Relaxed surfaces of Ga4Te11Zn9 (Pm)

Miller indices refer to the conventional cell with roughly a = 7.4 Å, b = 4.3 Å, c = 21.2 Å, beta = 96.5°. A slab's termination, or an adsorbate's site, needn't be the most stable one. Unless it was free, the lattice is the bulk crystal's, which may come from another functional.

A (100) slab (8 Ga, 22 Te and 18 Zn atoms), relaxed in r2SCAN+rVV10 with the first 20 atoms held:
48
Lattice="4.3019 0 0 0 21.2528 0 0 0 28.028" pbc="T T F"
Zn 0 9.618 11.618
Ga 2.151 20.39 11.826
Te 0 6.992 11.922
Te 2.151 17.653 11.937
Zn 2.151 13.264 12.45
Ga 0 2.261 12.466
Ga 0 21.086 12.576
Te 2.151 10.638 12.744
Zn 2.151 6.261 13.249
Te 2.151 3.628 13.532
Zn 2.151 17.069 14.496
Te 2.151 14.44 14.805
Ga 0 20.742 14.983
Zn 2.151 10.033 15.305
Te 2.151 7.408 15.614
Te 0 18.084 15.647
Zn 2.151 2.965 16.109
Zn 0 13.687 16.126
Te 0 11.061 16.422
Te 2.151 0.35 16.454
Te 2.151 13.396 7.246
Ga 0 20.095 7.186
Zn 2.151 15.859 7.798
Te 2.151 6.408 8.049
Te 0 17.252 8.224
Zn 2.151 8.865 8.597
Zn 0 12.96 8.675
Te 0 10.236 9.045
Te 2.151 20.637 9.07
Zn 2.151 1.882 9.4
Zn 0 5.962 9.48
Te 0 3.264 9.888
Zn 0 16.643 10.811
Te 0 13.999 11.113
Zn 0 6.688 16.922
Te 0 4.054 17.197
Zn 0 17.64 18.254
Te 0 14.878 18.492
Zn 0 10.608 19.028
Zn 2.151 13.636 19.231
Ga 2.151 20.924 19.223
Te 0 7.851 19.304
Ga 0 0.684 19.495
Te 2.151 18.306 19.546
Ga 0 3.122 19.755
Zn 2.151 6.578 19.959
Te 2.151 11.36 20.322
Te 2.151 4.271 20.981

A (100) slab (8 Ga, 22 Te and 18 Zn atoms), relaxed in r2SCAN+rVV10 with the first 20 atoms held:
48
Lattice="4.3019 0 0 0 21.2528 0 0 0 28.0212" pbc="T T F"
Ga 0 20.742 11.265
Zn 2.151 10.033 11.586
Te 2.151 7.408 11.895
Te 0 18.084 11.928
Zn 2.151 2.965 12.39
Zn 0 13.687 12.408
Te 2.151 0.35 12.736
Te 0 11.061 12.704
Zn 0 6.659 13.216
Te 0 4.034 13.525
Zn 0 17.47 14.496
Te 0 14.842 14.77
Zn 0 10.461 15.266
Ga 2.151 21.233 15.474
Te 0 7.835 15.57
Te 2.151 18.495 15.584
Ga 0 3.103 16.114
Zn 2.151 14.107 16.097
Ga 0 0.676 16.224
Te 2.151 11.48 16.392
Te 0 13.771 7.163
Zn 0 16.199 7.765
Te 0 6.816 7.995
Te 2.151 17.592 8.175
Ga 2.151 20.279 8.36
Zn 0 9.275 8.528
Zn 2.151 13.324 8.62
Ga 0 21.094 8.776
Te 2.151 10.637 8.99
Ga 0 2.201 9.236
Zn 2.151 6.446 9.461
Te 2.151 3.684 9.8
Zn 2.151 17.026 10.839
Te 2.151 14.406 11.037
Zn 2.151 7.059 16.887
Te 2.151 4.435 17.137
Zn 2.151 18.108 18.233
Te 2.151 15.327 18.439
Ga 0 0.226 18.657
Zn 2.151 10.949 19.014
Te 2.151 8.237 19.249
Zn 0 14.06 19.172
Te 0 18.896 19.438
Zn 2.151 3.66 19.777
Zn 0 6.929 19.939
Te 2.151 1.071 20.066
Te 0 11.785 20.255
Te 0 4.648 20.943

A (010) slab (12 Ga, 33 Te and 27 Zn atoms), relaxed in r2SCAN+rVV10 with the first 24 atoms held:
72
Lattice="7.414 0 0 -2.4145 21.1152 0 0 0 25.0147" pbc="T T F"
Te 3.707 0.072 11.432
Ga 6.385 0.751 11.432
Te 6.184 3.483 11.432
Zn 1.247 4.353 11.432
Te 1.255 7.001 11.432
Zn 6.195 7.901 11.432
Te 6.189 10.544 11.432
Zn 1.251 11.436 11.432
Te 1.259 14.079 11.432
Zn -1.22 14.95 11.432
Te -1.238 17.598 11.432
Zn 1.247 18.549 11.432
Ga 7.21 0.144 13.583
Ga 2.148 0.76 13.583
Te 2.505 3.476 13.583
Zn 4.987 4.378 13.583
Te 4.96 7.02 13.583
Zn 2.482 7.899 13.583
Te 2.478 10.541 13.583
Zn 4.955 11.429 13.583
Te 4.959 14.072 13.583
Zn 2.486 14.974 13.583
Te 2.496 17.616 13.583
Ga 4.962 18.836 13.583
Te 5.994 3.55 6.919
Te 3.602 0.188 7.001
Te 1.335 7.012 6.97
Te 6.084 10.594 6.952
Te 1.38 14.117 6.95
Te -1.269 17.659 7.073
Ga 6.039 1.015 7.684
Zn 0.791 4.606 7.681
Zn -0.83 8.186 7.665
Zn 0.859 11.708 7.67
Zn -0.789 15.221 7.721
Zn 0.957 18.831 7.686
Zn 5.041 4.374 9.241
Zn 2.399 7.86 9.214
Zn 5.022 11.378 9.214
Zn 2.431 14.897 9.213
Ga 7.387 0.001 9.35
Ga 2.239 0.807 9.269
Te 2.51 3.494 9.281
Te 4.928 7.023 9.286
Te 2.5 10.523 9.287
Te 4.944 14.046 9.292
Te 2.539 17.579 9.299
Ga 5.002 18.718 9.252
Te 3.714 0.088 15.692
Te 6.218 3.434 15.693
Te 1.23 6.993 15.71
Te -1.204 10.534 15.718
Te 1.24 14.088 15.719
Te -1.251 17.639 15.697
Zn 1.294 4.328 15.821
Zn 6.134 7.865 15.814
Zn 1.305 11.422 15.803
Zn -1.27 14.971 15.791
Zn 1.246 18.557 15.765
Ga 6.502 0.633 15.883
Zn 4.546 4.584 17.297
Zn 2.891 8.175 17.324
Zn 4.554 11.744 17.321
Zn 2.911 15.328 17.297
Ga 1.7 0.877 17.445
Ga 4.701 19.269 17.503
Te 2.439 17.741 17.941
Te 2.365 3.49 18.044
Te 5.052 7.008 18.028
Te 2.383 10.589 18.032
Te 5.068 14.151 18.026
Ga 6.856 0.448 18.508

A (31-1) slab (20 Ga, 55 Te and 45 Zn atoms), relaxed in r2SCAN+rVV10 with the first 24 atoms held:
120
Lattice="14.8836 0 0 -4.9329 21.1152 0 0 0 23.2917" pbc="T T F"
Ga 1.07 0.764 11.416
Ga 11.052 0.149 11.52
Te 3.712 0.077 11.698
Te 1.248 3.481 11.719
Te 8.676 3.488 11.695
Zn 6.214 4.383 11.726
Zn 13.64 4.358 11.697
Te -1.24 7.006 11.699
Te 6.201 7.025 11.697
Zn 1.236 7.904 11.689
Zn 8.681 7.906 11.694
Te 1.234 10.546 11.679
Te 8.678 10.549 11.683
Zn -1.242 11.441 11.684
Zn 6.198 11.434 11.682
Te -1.238 14.084 11.686
Te 6.2 14.077 11.679
Zn 1.238 14.979 11.676
Zn 8.681 14.955 11.677
Te 1.243 17.621 11.678
Te 8.672 17.603 11.655
Zn -1.244 18.554 11.664
Ga 6.202 18.841 11.671
Ga 8.776 0.756 11.876
Ga 8.3 0.715 6.77
Te 11.145 0.191 7.175
Te 8.821 3.554 7.177
Te 1.339 3.69 7.179
Te -1.376 7.111 7.233
Te 6.074 7.074 7.243
Te 1.353 10.604 7.23
Te 8.78 10.597 7.222
Te -1.355 14.127 7.217
Te 6.08 14.134 7.232
Te 1.322 17.68 7.301
Te 8.771 17.651 7.286
Ga 3.384 0.098 7.5
Ga -0.923 18.893 7.817
Zn 6.545 18.885 7.85
Ga 1.228 1.188 7.872
Zn 6.673 4.657 7.891
Zn 0.825 8.198 7.946
Zn 8.273 8.184 7.943
Zn -0.84 11.713 7.936
Zn 6.597 11.721 7.939
Zn -0.894 4.703 7.963
Zn 0.813 15.245 7.976
Zn 8.265 15.24 7.957
Ga 4.911 0.779 9.362
Zn 9.814 4.313 9.434
Te 7.485 0.118 9.543
Ga 14.654 0.086 9.466
Ga 12.291 0.76 9.514
Te 4.965 3.504 9.542
Te 12.361 3.499 9.549
Zn 2.433 4.352 9.508
Te 2.494 7.013 9.549
Zn 5.017 7.88 9.481
Zn 12.433 7.878 9.496
Te 4.934 10.544 9.548
Te 12.38 10.547 9.548
Zn 2.422 11.416 9.474
Zn 9.856 11.39 9.464
Te 2.506 14.081 9.542
Te 9.932 14.052 9.543
Zn -2.435 14.878 9.473
Zn 5.018 14.972 9.474
Te -2.506 17.554 9.542
Te 4.952 17.634 9.532
Zn 2.457 18.608 9.54
Ga 9.895 18.769 9.453
Te 9.925 7.005 9.558
Ga 7.209 0.129 13.65
Ga 12.249 0.801 13.555
Te 0.026 0.074 13.828
Te 4.941 3.453 13.843
Te 12.396 3.511 13.847
Te 2.506 7.035 13.827
Te 9.945 7.022 13.84
Te 4.946 10.548 13.834
Te 12.38 10.541 13.824
Te 2.498 14.067 13.805
Te 9.941 14.096 13.825
Te 4.921 17.598 13.759
Te -2.47 17.66 13.826
Zn 9.907 18.527 13.843
Ga 2.449 18.826 13.849
Zn 2.464 4.376 13.945
Zn 9.862 4.366 13.885
Zn 5.028 7.881 13.916
Zn 12.469 7.873 13.914
Zn 2.423 11.405 13.892
Zn 9.865 11.424 13.892
Zn 5.01 14.925 13.89
Zn -2.433 14.988 13.887
Ga 4.902 0.695 14.269
Ga 8.744 0.978 15.329
Zn -0.771 4.628 15.441
Zn 6.642 4.607 15.425
Zn 0.841 8.202 15.439
Zn 8.278 8.199 15.444
Zn -0.848 11.741 15.422
Zn 6.603 11.75 15.43
Zn 0.813 15.267 15.364
Zn 8.266 15.308 15.399
Zn 6.527 18.848 15.384
Ga 1.976 0.889 15.64
Ga -0.994 19.224 15.593
Te 11.254 0.215 16.028
Te 1.295 17.688 15.98
Te -1.326 7.039 16.144
Te 6.115 7.026 16.138
Te 1.338 10.618 16.137
Te 8.785 10.616 16.136
Te -1.358 14.153 16.123
Te 6.095 14.163 16.136
Te 8.743 17.734 16.061
Te 1.403 3.523 16.165
Te 8.85 3.529 16.167
Ga 4.13 0.327 16.74

A (110) slab (12 Ga, 33 Te and 27 Zn atoms), relaxed in r2SCAN+rVV10 with the first 24 atoms held:
72
Lattice="8.5717 0 0 -2.0884 21.1499 0 0 0 24.2889" pbc="T T F"
Ga 1.858 0.696 10.845
Ga 6.603 0.672 11.11
Te 2.167 3.398 11.179
Te 6.429 3.406 11.166
Zn 2.147 7.815 11.421
Zn 6.438 7.817 11.425
Te 2.143 10.453 11.571
Te 6.433 10.456 11.573
Zn 2.15 14.877 11.829
Zn 6.437 14.854 11.828
Te 2.159 17.515 11.985
Te 6.421 17.498 11.97
Zn -0.001 4.204 12.457
Zn 4.313 4.227 12.474
Te 0.006 6.847 12.613
Te 4.29 6.866 12.613
Zn 0.002 11.275 12.864
Zn 4.286 11.268 12.862
Te 0.01 13.913 13.02
Te 4.289 13.907 13.016
Zn -0.001 18.376 13.27
Ga 4.292 18.662 13.29
Ga 4.147 21.087 13.346
Te 0.039 21.008 13.444
Te 0.056 3.79 7.254
Te 4.324 3.769 7.27
Te 0.011 10.807 7.67
Te 4.302 10.812 7.669
Ga 3.143 1.518 7.83
Ga 0.62 1.329 7.915
Te 0.01 17.837 8.119
Te 4.321 17.844 8.119
Zn -0.019 8.387 8.345
Zn 4.341 8.393 8.344
Zn 6.483 4.221 8.693
Zn 2.171 4.418 8.71
Zn 0.015 15.412 8.787
Zn 4.299 15.421 8.783
Te 6.445 6.996 8.881
Te 2.164 7.08 8.875
Zn 2.156 11.348 9.082
Zn 6.442 11.356 9.085
Te 2.159 14.073 9.29
Te 6.441 14.076 9.29
Zn 2.16 18.5 9.514
Ga 6.464 18.703 9.512
Ga 6.282 21.093 9.671
Te 4.293 0.044 9.752
Ga 8.29 0.362 14.663
Te 4.295 3.089 14.881
Te 0.024 3.164 14.897
Ga 4.388 0.113 14.984
Zn 0.004 7.49 15.193
Zn 4.293 7.494 15.197
Te 0.003 10.226 15.3
Te 4.298 10.22 15.294
Zn 2.203 4.436 15.583
Zn 6.41 4.417 15.552
Zn 0.013 14.557 15.598
Zn 4.294 14.649 15.59
Te 0.093 17.235 15.633
Te 4.229 17.395 15.711
Zn 2.157 11.517 15.965
Zn 6.431 11.535 15.966
Zn 6.515 18.478 16.317
Te 6.434 6.749 16.507
Te 2.148 6.773 16.518
Ga 2.006 18.992 16.731
Te 2.166 13.84 16.912
Te 6.427 13.863 16.91
Te -1.609 20.854 17.126
Ga 3.373 0.188 17.486
